Relaxed structures from a DFT study of interstitial H next to interstitial H in Al2O3 (R-3c)

They can include metastable forms and reference structures, such as a clean host or a free molecule. Learned potentials proposed many of the starting structures, and made any amorphous part.

A periodic cell (Al76H2O114, charge +2), relaxed in HSE06:
192
Lattice="4.7529 10.9763 -4.3267 7.1293 -9.6043 -4.3267 -11.8822 -1.372 -4.3267" pbc="T T T"
O -0.707 -1.486 -11.889
O 1.662 0.108 -11.89
O -0.928 1.355 -11.901
Al 0.012 -0.001 -11.053
Al 0.008 -2.745 -10.568
Al -2.371 1.37 -10.573
Al 2.365 1.381 -10.577
O -1.657 -5.377 -9.738
O -3.828 -4.121 -9.727
O 0.923 -4.115 -9.736
O -1.652 -2.858 -9.732
O 3.108 -2.856 -9.736
O -4.023 -1.256 -9.727
O 0.737 -1.261 -9.732
O -1.452 -0.005 -9.742
O 3.328 -0.014 -9.737
O -4.021 1.256 -9.739
O 0.732 1.255 -9.732
O 5.462 1.257 -9.706
O -1.65 2.856 -9.74
O 3.101 2.855 -9.732
O -3.83 4.12 -9.738
O 0.918 4.1 -9.738
O -1.631 5.382 -9.736
Al -2.338 6.927 -8.95
Al -4.762 -5.498 -8.92
Al -0.004 -5.484 -8.899
Al -2.374 -1.372 -8.912
Al 2.381 -1.378 -8.891
Al -4.75 2.745 -8.895
Al -0.006 2.734 -8.894
Al 4.745 2.769 -8.882
Al 7.131 -1.373 -8.678
Al -4.759 -8.249 -8.419
Al -2.385 -4.119 -8.397
Al 2.377 -4.12 -8.417
Al -4.752 0.007 -8.408
Al 0.012 -0.002 -8.417
Al 9.557 -0.007 -8.379
Al 4.726 0.06 -8.379
Al -2.381 4.124 -8.425
Al 2.373 4.109 -8.416
Al -4.744 8.228 -8.421
O -0.934 -9.582 -7.573
O -3.113 -8.347 -7.573
O -5.501 -6.774 -7.59
O -0.731 -6.743 -7.573
O -3.304 -5.507 -7.574
O 1.451 -5.482 -7.574
O -5.475 -4.255 -7.592
O -0.731 -4.227 -7.57
O 4.028 -4.233 -7.581
O 6.413 -2.65 -7.554
O 1.664 -2.63 -7.574
O -5.661 -1.356 -7.573
O -0.906 -1.387 -7.586
O 3.867 -1.37 -7.603
O -3.091 -0.116 -7.577
O 1.662 -0.111 -7.575
O 6.38 -0.115 -7.553
O -5.48 1.486 -7.572
O -0.725 1.475 -7.574
O 4.009 1.509 -7.559
O 8.76 1.455 -7.597
O -3.297 2.745 -7.575
O 6.201 2.747 -7.57
O 1.449 2.753 -7.562
O -5.48 4.003 -7.575
O -0.734 3.988 -7.574
O 4.02 4.018 -7.57
O 8.771 3.989 -7.571
O -7.856 5.604 -7.572
O -3.091 5.606 -7.574
O 1.654 5.622 -7.57
O -0.853 6.83 -7.584
O -5.665 6.858 -7.573
O -3.077 8.118 -7.576
O -3.125 -2.647 -7.542
O 8.593 -1.356 -7.549
Al -0.019 8.25 -6.839
Al -7.152 -6.871 -6.735
Al -2.372 -6.87 -6.735
Al 2.372 -6.838 -6.733
Al -4.823 -2.754 -6.708
Al 0.022 -2.759 -6.738
Al 4.739 -2.754 -6.722
Al 9.518 -2.752 -6.716
Al -7.129 1.375 -6.734
Al -2.378 1.378 -6.736
Al 2.368 1.38 -6.718
Al 7.124 1.387 -6.719
Al 0.008 5.411 -6.729
Al -4.76 5.478 -6.741
Al 4.775 5.481 -6.728
Al -2.439 9.643 -6.748
Al -4.776 -5.583 -6.329
Al -0.001 -5.49 -6.256
Al -7.139 -1.373 -6.254
Al -2.302 -1.355 -6.322
Al -4.754 2.739 -6.251
Al -2.422 6.798 -6.272
Al 2.335 -9.538 -6.238
Al 4.747 -5.499 -6.247
Al 2.376 -1.364 -6.247
Al -9.508 2.737 -6.245
Al -0.006 2.726 -6.25
Al 4.747 2.75 -6.237
Al 2.45 6.854 -6.236
Al 7.134 6.87 -6.249
Al 7.126 -1.372 -6.144
O -6.249 -2.757 -5.531
O 0.709 6.899 -5.525
O -1.499 8.286 -5.534
O 0.818 9.513 -5.505
O 3.099 -8.12 -5.402
O 0.92 -6.858 -5.41
O 5.668 -6.872 -5.409
O -1.649 -5.601 -5.407
O 3.101 -5.602 -5.41
O 7.851 -5.603 -5.419
O -4.023 -4.099 -5.421
O -8.777 -3.998 -5.412
O 0.722 -4.002 -5.409
O 5.475 -4.009 -5.421
O -1.473 -2.742 -5.401
O 3.296 -2.744 -5.422
O -8.784 -1.48 -5.407
O 0.724 -1.483 -5.415
O 5.474 -1.485 -5.399
O -3.943 -1.446 -5.417
O -6.4 0.107 -5.397
O -1.636 0.112 -5.416
O 3.103 0.121 -5.419
O -8.587 1.371 -5.41
O -3.838 1.361 -5.406
O 0.921 1.38 -5.404
O 5.674 1.373 -5.411
O -6.405 2.634 -5.41
O -1.651 2.631 -5.409
O 3.099 2.642 -5.401
O -4.026 4.228 -5.415
O 5.481 4.231 -5.406
O 0.727 4.259 -5.407
O -1.438 5.485 -5.402
O 3.299 5.49 -5.401
O 5.479 6.749 -5.413
O 3.103 8.36 -5.398
Al 4.745 -8.23 -4.56
Al -2.329 -4.133 -4.552
Al 2.378 -4.115 -4.57
H -4.628 -4.043 -4.647
H -3.698 -1.976 -4.629
Al -9.509 0 -4.57
Al 0.006 0.008 -4.568
Al 4.743 0.008 -4.561
Al -2.393 4.102 -4.566
Al 2.382 4.118 -4.556
Al 4.777 8.23 -4.56
Al -4.784 0.015 -4.54
Al 2.371 -6.857 -4.084
Al 0.021 -2.733 -4.095
Al 4.745 -2.743 -4.08
Al -7.142 1.389 -4.098
Al -2.381 1.369 -4.093
Al 2.379 1.379 -4.08
Al -0.035 5.441 -4.052
Al 4.758 5.488 -4.079
O -3.113 -2.789 -3.256
O 4.002 -1.248 -3.283
O 1.631 5.405 -3.273
O 1.651 -5.373 -3.248
O -0.922 -4.101 -3.237
O 3.83 -4.118 -3.248
O 1.652 -2.854 -3.249
O -0.711 -1.258 -3.247
O -5.506 -1.231 -3.195
O -3.309 -0.004 -3.24
O 1.455 0.007 -3.246
O -5.493 1.271 -3.236
O -0.736 1.251 -3.24
O 4.025 1.267 -3.244
O -3.113 2.85 -3.248
O 1.64 2.866 -3.246
O -0.934 4.093 -3.241
O 3.823 4.124 -3.241
Al 2.381 -1.369 -2.411
Al -2.312 -1.319 -2.398
Al -0.005 2.732 -2.4
Al 0.02 0.004 -1.923
O 0.92 -1.37 -1.081
O -1.671 -0.127 -1.077
O 0.723 1.481 -1.079

A periodic cell (Al76H2O114), relaxed in HSE06:
192
Lattice="4.7529 10.9763 -4.3267 7.1293 -9.6043 -4.3267 -11.8822 -1.372 -4.3267" pbc="T T T"
O -0.728 -1.484 -11.896
O 1.649 0.111 -11.898
O -0.922 1.371 -11.896
Al 0 -0.001 -11.056
Al -0.003 -2.743 -10.577
Al -2.377 1.371 -10.577
Al 2.377 1.372 -10.576
O -1.648 -5.376 -9.734
O -3.832 -4.118 -9.737
O 0.915 -4.113 -9.734
O -1.65 -2.856 -9.734
O 3.102 -2.854 -9.737
O -4.025 -1.26 -9.735
O 0.726 -1.261 -9.736
O 5.478 -1.259 -9.736
O -1.456 0 -9.734
O 3.298 0 -9.736
O -4.026 1.26 -9.737
O 0.728 1.26 -9.736
O 5.48 1.261 -9.735
O -1.65 2.856 -9.738
O 3.104 2.855 -9.734
O -3.832 4.117 -9.738
O 0.921 4.116 -9.737
O -1.649 5.377 -9.735
Al -4.753 -5.488 -8.893
Al 0 -5.489 -8.893
Al -2.377 -1.373 -8.894
Al 2.376 -1.371 -8.896
Al 7.127 -1.358 -8.894
Al -4.753 2.744 -8.896
Al -0.001 2.744 -8.901
Al 4.753 2.744 -8.894
Al -2.377 6.86 -8.894
Al -4.752 -8.233 -8.405
Al -2.376 -4.116 -8.413
Al 2.362 -4.11 -8.413
Al -4.753 0 -8.414
Al 0 -0.001 -8.413
Al 4.752 -0.001 -8.414
Al 9.506 0 -8.411
Al -2.379 4.116 -8.415
Al 2.377 4.117 -8.414
Al -4.753 8.232 -8.413
O -0.921 -9.606 -7.569
O -3.103 -8.345 -7.569
O -5.481 -6.749 -7.57
O -0.727 -6.749 -7.57
O -3.297 -5.488 -7.572
O 1.453 -5.489 -7.571
O -5.479 -4.228 -7.57
O -0.728 -4.229 -7.572
O 4.007 -4.22 -7.571
O -3.103 -2.633 -7.572
O 1.644 -2.632 -7.572
O 6.399 -2.619 -7.571
O -5.668 -1.376 -7.573
O -0.921 -1.371 -7.57
O 3.832 -1.373 -7.573
O 8.585 -1.37 -7.57
O -3.105 -0.113 -7.573
O 1.655 -0.119 -7.583
O 6.401 -0.106 -7.573
O -5.482 1.483 -7.573
O -0.732 1.485 -7.576
O 4.026 1.483 -7.572
O 8.777 1.484 -7.57
O -3.309 2.743 -7.585
O 1.455 2.741 -7.575
O 6.208 2.744 -7.572
O -5.48 4.007 -7.573
O -0.726 4.008 -7.578
O 4.023 4.003 -7.57
O 8.778 4.004 -7.573
O -7.857 5.601 -7.571
O -3.104 5.599 -7.57
O 1.652 5.61 -7.585
O -5.675 6.861 -7.572
O -0.922 6.862 -7.573
O -3.105 8.12 -7.572
Al -7.131 -6.861 -6.73
Al -2.376 -6.86 -6.73
Al 2.376 -6.86 -6.73
Al -4.751 -2.746 -6.73
Al -0.002 -2.746 -6.73
Al 4.751 -2.742 -6.729
Al 9.506 -2.745 -6.73
Al -7.126 1.372 -6.727
Al -2.389 1.375 -6.739
Al 2.38 1.362 -6.739
Al 7.129 1.374 -6.73
Al -4.755 5.49 -6.731
Al 0.007 5.496 -6.74
Al 4.754 5.487 -6.729
Al -2.378 9.603 -6.73
Al 2.375 -9.603 -6.251
Al -4.754 -5.488 -6.25
Al 0 -5.491 -6.25
Al 2.378 -1.375 -6.251
Al 7.131 -1.371 -6.25
Al -4.757 2.743 -6.252
Al -0.004 2.747 -6.268
Al -2.377 6.861 -6.25
Al 2.378 6.862 -6.251
Al 7.13 6.86 -6.25
Al 4.749 -5.479 -6.241
Al -7.127 -1.375 -6.249
Al -2.377 -1.372 -6.25
Al -9.494 2.74 -6.241
Al 4.753 2.743 -6.25
O 0.943 1.304 -5.457
O -1.72 2.647 -5.46
O 0.768 4.283 -5.461
O 3.106 -8.12 -5.41
O 0.921 -6.861 -5.408
O 5.674 -6.857 -5.404
O -1.648 -5.601 -5.41
O 3.103 -5.6 -5.408
O 7.861 -5.602 -5.404
O -8.778 -4.004 -5.408
O -4.026 -4.005 -5.41
O 0.728 -4.01 -5.407
O 5.474 -3.997 -5.397
O -6.208 -2.745 -5.408
O -1.456 -2.746 -5.41
O 3.297 -2.744 -5.407
O -8.779 -1.484 -5.41
O -4.025 -1.486 -5.409
O 0.73 -1.498 -5.409
O 5.485 -1.485 -5.408
O -6.403 0.108 -5.407
O -1.65 0.114 -5.405
O 3.122 0.103 -5.409
O -8.573 1.372 -5.395
O -3.847 1.362 -5.41
O 5.676 1.372 -5.409
O -6.4 2.633 -5.407
O 3.102 2.628 -5.405
O -4.042 4.233 -5.41
O 5.482 4.227 -5.411
O -1.455 5.489 -5.405
O 3.306 5.494 -5.408
O 0.725 6.769 -5.41
O 5.484 6.75 -5.408
O 3.104 8.342 -5.407
O 0.919 9.608 -5.408
Al 4.752 -8.234 -4.566
Al -2.377 -4.117 -4.569
Al 2.377 -4.116 -4.566
Al -9.504 -0.001 -4.565
Al -4.76 -0.006 -4.567
Al -0.002 -0.033 -4.562
Al 4.766 -0.007 -4.567
Al -2.408 4.133 -4.567
Al 2.394 4.126 -4.564
Al 4.752 8.231 -4.566
H 0.216 2.459 -4.337
H -0.216 3.028 -4.316
Al 2.376 -6.861 -4.086
Al 0.002 -2.759 -4.086
Al -4.752 -2.744 -4.087
Al 4.753 -2.746 -4.084
Al -7.129 1.371 -4.084
Al -2.394 1.362 -4.089
Al 2.408 1.354 -4.086
Al 0.002 5.52 -4.091
Al 4.76 5.494 -4.086
O 1.649 -5.378 -3.245
O -0.92 -4.121 -3.245
O 3.831 -4.117 -3.244
O -3.104 -2.854 -3.246
O 1.651 -2.858 -3.244
O -5.484 -1.263 -3.245
O -0.726 -1.282 -3.243
O 4.027 -1.263 -3.243
O -3.306 -0.007 -3.245
O 1.455 -0.002 -3.248
O -0.769 1.204 -3.193
O -5.482 1.26 -3.243
O 4.041 1.254 -3.243
O 1.72 2.841 -3.194
O -3.102 2.859 -3.248
O 3.847 4.125 -3.243
O -0.944 4.183 -3.196
O 1.649 5.374 -3.248
Al -2.378 -1.375 -2.402
Al 2.377 -1.374 -2.403
Al 0.004 2.74 -2.385
Al -0.007 -0.009 -1.913
O 0.921 -1.374 -1.08
O -1.653 -0.122 -1.068
O 0.726 1.48 -1.075

A periodic cell (Al76H2O114, charge +2), relaxed in DD-r2SCAN (32.2% exact exchange):
192
Lattice="4.7188 10.8976 -4.2966 7.0782 -9.5354 -4.2966 -11.797 -1.3622 -4.2966" pbc="T T T"
O -0.703 -1.475 -11.808
O 1.649 0.106 -11.81
O -0.921 1.346 -11.821
Al 0.012 -0.001 -10.977
Al 0.008 -2.725 -10.497
Al -2.354 1.36 -10.502
Al 2.347 1.371 -10.505
O -1.644 -5.34 -9.672
O -3.801 -4.092 -9.661
O 0.916 -4.086 -9.67
O -1.639 -2.837 -9.666
O 3.085 -2.835 -9.67
O 0.732 -1.253 -9.666
O -3.994 -1.248 -9.661
O -1.443 -0.005 -9.675
O 3.304 -0.014 -9.672
O -3.992 1.248 -9.673
O 0.726 1.247 -9.666
O -1.637 2.835 -9.674
O 3.079 2.834 -9.666
O -3.803 4.09 -9.672
O 0.91 4.072 -9.671
O -1.618 5.344 -9.669
O 5.424 1.248 -9.641
Al -4.728 -5.459 -8.858
Al -2.357 -1.363 -8.85
Al -2.321 6.876 -8.886
Al -0.004 -5.445 -8.838
Al 2.363 -1.368 -8.83
Al -4.716 2.725 -8.834
Al -0.006 2.714 -8.833
Al 4.711 2.748 -8.821
Al 7.079 -1.364 -8.618
Al -4.724 -8.19 -8.363
Al 2.359 -4.091 -8.361
Al -4.718 0.007 -8.352
Al 0.012 -0.002 -8.361
Al -2.365 4.094 -8.368
Al 2.356 4.08 -8.36
Al -4.71 8.169 -8.364
Al -2.367 -4.089 -8.341
Al 9.487 -0.007 -8.324
Al 4.693 0.057 -8.325
O 3.839 -1.361 -7.551
O -0.926 -9.513 -7.522
O -3.092 -8.287 -7.521
O -5.461 -6.726 -7.538
O -0.726 -6.696 -7.522
O -3.279 -5.467 -7.523
O 1.441 -5.443 -7.523
O -5.436 -4.223 -7.54
O -0.727 -4.196 -7.519
O 3.999 -4.202 -7.529
O -3.102 -2.628 -7.492
O 1.652 -2.612 -7.523
O 6.366 -2.632 -7.503
O -0.899 -1.377 -7.535
O -5.62 -1.346 -7.522
O 8.532 -1.347 -7.498
O -3.07 -0.115 -7.526
O 1.65 -0.11 -7.524
O 6.334 -0.114 -7.502
O 8.696 1.444 -7.545
O -5.441 1.475 -7.521
O -0.72 1.463 -7.522
O 3.981 1.496 -7.509
O -3.273 2.725 -7.524
O 1.439 2.733 -7.511
O 6.158 2.727 -7.519
O -5.441 3.974 -7.524
O -0.729 3.959 -7.523
O 3.991 3.989 -7.519
O 8.708 3.961 -7.52
O -7.8 5.563 -7.521
O -3.07 5.564 -7.522
O 1.64 5.581 -7.519
O -5.624 6.809 -7.522
O -0.851 6.781 -7.528
O -3.056 8.061 -7.523
Al -0.019 8.19 -6.791
Al -7.1 -6.822 -6.689
Al -2.355 -6.821 -6.689
Al 2.355 -6.789 -6.687
Al -4.788 -2.734 -6.662
Al 0.022 -2.739 -6.691
Al 4.705 -2.734 -6.676
Al 9.45 -2.732 -6.67
Al -7.079 1.365 -6.688
Al -2.361 1.368 -6.689
Al 2.351 1.37 -6.673
Al 7.073 1.377 -6.673
Al -4.727 5.438 -6.695
Al 0.006 5.371 -6.683
Al 4.741 5.441 -6.682
Al -2.421 9.575 -6.703
Al -4.742 -5.541 -6.287
Al -2.286 -1.346 -6.28
Al 2.32 -9.47 -6.198
Al -0.001 -5.451 -6.214
Al 4.713 -5.459 -6.206
Al -7.087 -1.364 -6.212
Al 2.36 -1.355 -6.206
Al -9.44 2.718 -6.204
Al -4.72 2.719 -6.21
Al -0.006 2.706 -6.208
Al 4.713 2.73 -6.196
Al -2.405 6.75 -6.23
Al 2.432 6.803 -6.195
Al 7.083 6.821 -6.207
Al 7.074 -1.362 -6.105
O -6.203 -2.737 -5.491
O 0.702 6.848 -5.485
O -1.489 8.228 -5.494
O 0.812 9.443 -5.468
O 3.078 -8.063 -5.366
O 0.912 -6.809 -5.374
O 5.627 -6.823 -5.373
O -1.637 -5.56 -5.371
O 3.079 -5.561 -5.374
O 7.795 -5.562 -5.383
O -3.992 -4.069 -5.387
O -8.713 -3.97 -5.375
O 0.717 -3.975 -5.372
O 5.436 -3.981 -5.384
O -1.463 -2.722 -5.364
O 3.271 -2.725 -5.386
O -8.721 -1.469 -5.371
O 0.719 -1.472 -5.379
O 5.436 -1.474 -5.362
O -3.916 -1.434 -5.383
O -6.354 0.106 -5.362
O -1.625 0.11 -5.379
O 3.081 0.119 -5.382
O -8.526 1.362 -5.374
O -3.811 1.35 -5.37
O 0.914 1.369 -5.368
O 5.632 1.363 -5.374
O -6.358 2.615 -5.373
O -1.639 2.612 -5.373
O 3.077 2.623 -5.366
O -3.997 4.196 -5.379
O 0.722 4.227 -5.372
O 5.441 4.199 -5.371
O -1.43 5.446 -5.365
O 3.274 5.45 -5.366
O 5.44 6.701 -5.377
O 3.08 8.298 -5.362
H -4.591 -4.012 -4.62
H -3.676 -1.96 -4.602
Al 4.712 -8.171 -4.53
Al -2.312 -4.102 -4.521
Al 2.361 -4.086 -4.539
Al -9.441 0 -4.539
Al -4.751 0.013 -4.51
Al 0.007 0.007 -4.537
Al 4.709 0.008 -4.53
Al -2.375 4.072 -4.534
Al 2.365 4.087 -4.526
Al 4.742 8.17 -4.529
Al 2.354 -6.808 -4.058
Al 0.021 -2.715 -4.068
Al 4.711 -2.723 -4.054
Al -7.091 1.38 -4.072
Al -2.364 1.358 -4.067
Al 2.361 1.369 -4.055
Al 4.723 5.449 -4.053
Al -0.034 5.403 -4.028
O 3.974 -1.24 -3.26
O 1.619 5.367 -3.251
O 1.639 -5.336 -3.227
O -0.915 -4.072 -3.216
O 3.804 -4.088 -3.227
O -3.091 -2.773 -3.231
O 1.64 -2.833 -3.228
O -0.706 -1.251 -3.226
O -5.466 -1.224 -3.175
O -3.284 -0.007 -3.219
O 1.446 0.007 -3.225
O -0.731 1.242 -3.219
O -5.454 1.262 -3.215
O 3.996 1.259 -3.223
O -3.091 2.828 -3.227
O 1.628 2.845 -3.226
O -0.926 4.065 -3.22
O 3.796 4.094 -3.221
Al 2.364 -1.359 -2.395
Al -2.295 -1.312 -2.383
Al -0.005 2.712 -2.385
Al 0.02 0.004 -1.911
O 0.912 -1.361 -1.075
O -1.659 -0.126 -1.072
O 0.719 1.469 -1.073

A periodic cell (Al76H2O114), relaxed in DD-r2SCAN (32.2% exact exchange):
192
Lattice="4.7188 10.8976 -4.2966 7.0782 -9.5354 -4.2966 -11.797 -1.3622 -4.2966" pbc="T T T"
O -0.724 -1.473 -11.813
O 1.636 0.109 -11.815
O -0.915 1.361 -11.813
Al 0 -0.001 -10.978
Al -0.004 -2.723 -10.503
Al -2.361 1.361 -10.504
Al 2.359 1.362 -10.503
O -1.637 -5.338 -9.666
O -3.806 -4.089 -9.669
O 0.907 -4.084 -9.666
O -1.639 -2.835 -9.666
O 3.079 -2.833 -9.669
O -3.996 -1.252 -9.667
O 0.72 -1.252 -9.668
O 5.439 -1.25 -9.667
O -1.447 -0.001 -9.666
O 3.272 0 -9.668
O -3.997 1.251 -9.668
O 0.722 1.251 -9.668
O 5.44 1.252 -9.667
O -1.639 2.834 -9.669
O 3.082 2.834 -9.666
O -3.806 4.087 -9.669
O 0.913 4.087 -9.669
O -1.638 5.339 -9.667
Al -0.001 -5.45 -8.83
Al -4.72 -5.449 -8.83
Al -2.361 -1.363 -8.831
Al 2.358 -1.361 -8.833
Al 7.075 -1.349 -8.831
Al -4.72 2.724 -8.833
Al -0.002 2.724 -8.838
Al 4.718 2.724 -8.831
Al -2.36 6.811 -8.831
Al -2.36 -4.087 -8.355
Al 2.345 -4.081 -8.355
Al -4.719 0 -8.356
Al -0.001 -0.001 -8.355
Al 4.717 -0.001 -8.356
Al 9.437 0 -8.352
Al -2.363 4.087 -8.356
Al 2.359 4.087 -8.355
Al -4.72 8.172 -8.354
Al -4.719 -8.174 -8.347
O -0.915 -9.537 -7.516
O -3.082 -8.284 -7.516
O -5.443 -6.701 -7.517
O -0.724 -6.701 -7.517
O -3.274 -5.449 -7.519
O 1.442 -5.45 -7.518
O -5.441 -4.197 -7.517
O -0.724 -4.198 -7.518
O 3.977 -4.189 -7.518
O -3.082 -2.615 -7.519
O 1.631 -2.614 -7.519
O 6.352 -2.601 -7.518
O -5.628 -1.366 -7.519
O -0.915 -1.361 -7.516
O 3.805 -1.363 -7.52
O 8.523 -1.361 -7.516
O -3.084 -0.111 -7.519
O 1.642 -0.118 -7.529
O 6.354 -0.105 -7.519
O -5.444 1.471 -7.52
O -0.728 1.474 -7.523
O 3.996 1.471 -7.519
O 8.713 1.473 -7.516
O -3.286 2.723 -7.532
O 1.445 2.721 -7.522
O 6.163 2.725 -7.519
O -5.442 3.979 -7.52
O -0.722 3.979 -7.525
O 3.993 3.975 -7.517
O 8.713 3.976 -7.519
O -7.802 5.561 -7.518
O -3.083 5.558 -7.517
O 1.639 5.569 -7.531
O -5.634 6.811 -7.519
O -0.915 6.812 -7.52
O -3.084 8.062 -7.519
Al -7.08 -6.812 -6.682
Al -2.36 -6.81 -6.682
Al 2.358 -6.811 -6.682
Al -4.717 -2.726 -6.682
Al -0.003 -2.727 -6.681
Al 4.716 -2.722 -6.681
Al 9.437 -2.725 -6.682
Al -7.075 1.362 -6.679
Al -2.372 1.365 -6.691
Al 2.362 1.352 -6.691
Al 7.077 1.364 -6.682
Al 4.719 5.447 -6.681
Al -4.722 5.45 -6.683
Al 0.006 5.457 -6.692
Al -2.362 9.534 -6.682
Al 2.357 -9.535 -6.207
Al -0.001 -5.451 -6.207
Al -4.72 -5.448 -6.207
Al 4.714 -5.44 -6.198
Al -7.077 -1.365 -6.206
Al -2.361 -1.362 -6.207
Al 2.36 -1.365 -6.208
Al 7.079 -1.361 -6.207
Al -9.427 2.72 -6.198
Al -4.724 2.723 -6.209
Al -0.005 2.727 -6.226
Al 4.718 2.723 -6.206
Al -2.361 6.812 -6.207
Al 2.36 6.813 -6.208
Al 7.078 6.811 -6.207
O 3.083 -8.062 -5.372
O 0.913 -6.812 -5.37
O 5.631 -6.808 -5.366
O -1.637 -5.56 -5.372
O 3.08 -5.559 -5.369
O 7.804 -5.561 -5.365
O -8.715 -3.976 -5.37
O -3.997 -3.977 -5.372
O 0.722 -3.982 -5.369
O 5.434 -3.969 -5.359
O -6.165 -2.726 -5.37
O -1.447 -2.727 -5.372
O 3.271 -2.724 -5.369
O -8.716 -1.472 -5.371
O -3.997 -1.475 -5.37
O 0.724 -1.487 -5.37
O 5.445 -1.474 -5.37
O -6.357 0.107 -5.369
O -1.638 0.112 -5.367
O 3.099 0.101 -5.37
O 0.935 1.295 -5.419
O -8.513 1.362 -5.357
O -3.821 1.352 -5.372
O 5.634 1.362 -5.371
O -6.355 2.614 -5.369
O -1.708 2.629 -5.421
O 3.079 2.61 -5.367
O -4.013 4.202 -5.372
O 5.442 4.196 -5.372
O 0.762 4.251 -5.422
O -1.446 5.45 -5.367
O 3.28 5.455 -5.37
O 0.72 6.721 -5.372
O 5.444 6.702 -5.37
O 3.081 8.281 -5.369
O 0.911 9.539 -5.37
Al 4.717 -8.175 -4.533
Al -2.361 -4.088 -4.536
Al 2.359 -4.087 -4.533
Al -9.436 -0.001 -4.532
Al -4.727 -0.006 -4.534
Al -0.003 -0.033 -4.529
Al 4.731 -0.007 -4.534
Al -2.392 4.104 -4.534
Al 2.376 4.096 -4.531
Al 4.717 8.172 -4.533
H 0.211 2.445 -4.306
H -0.213 3.003 -4.285
Al 2.358 -6.812 -4.058
Al -4.719 -2.724 -4.059
Al 0.001 -2.739 -4.057
Al 4.718 -2.726 -4.056
Al 2.39 1.344 -4.058
Al -7.079 1.361 -4.055
Al -2.378 1.352 -4.061
Al 0.001 5.481 -4.063
Al 4.725 5.454 -4.058
O 1.636 -5.34 -3.222
O -0.913 -4.091 -3.222
O 3.804 -4.088 -3.221
O -3.083 -2.833 -3.223
O 1.638 -2.837 -3.221
O -5.446 -1.254 -3.222
O -0.722 -1.273 -3.22
O 3.997 -1.254 -3.219
O -3.282 -0.007 -3.222
O 1.444 -0.002 -3.225
O -0.764 1.196 -3.17
O 4.011 1.246 -3.22
O -5.444 1.252 -3.219
O -3.081 2.838 -3.225
O 1.706 2.819 -3.171
O 3.819 4.096 -3.22
O -0.937 4.153 -3.173
O 1.636 5.336 -3.225
Al -2.362 -1.365 -2.384
Al 2.359 -1.364 -2.385
Al 0.002 2.721 -2.366
Al -0.008 -0.009 -1.9
O 0.913 -1.364 -1.072
O -1.641 -0.121 -1.06
O 0.72 1.469 -1.067
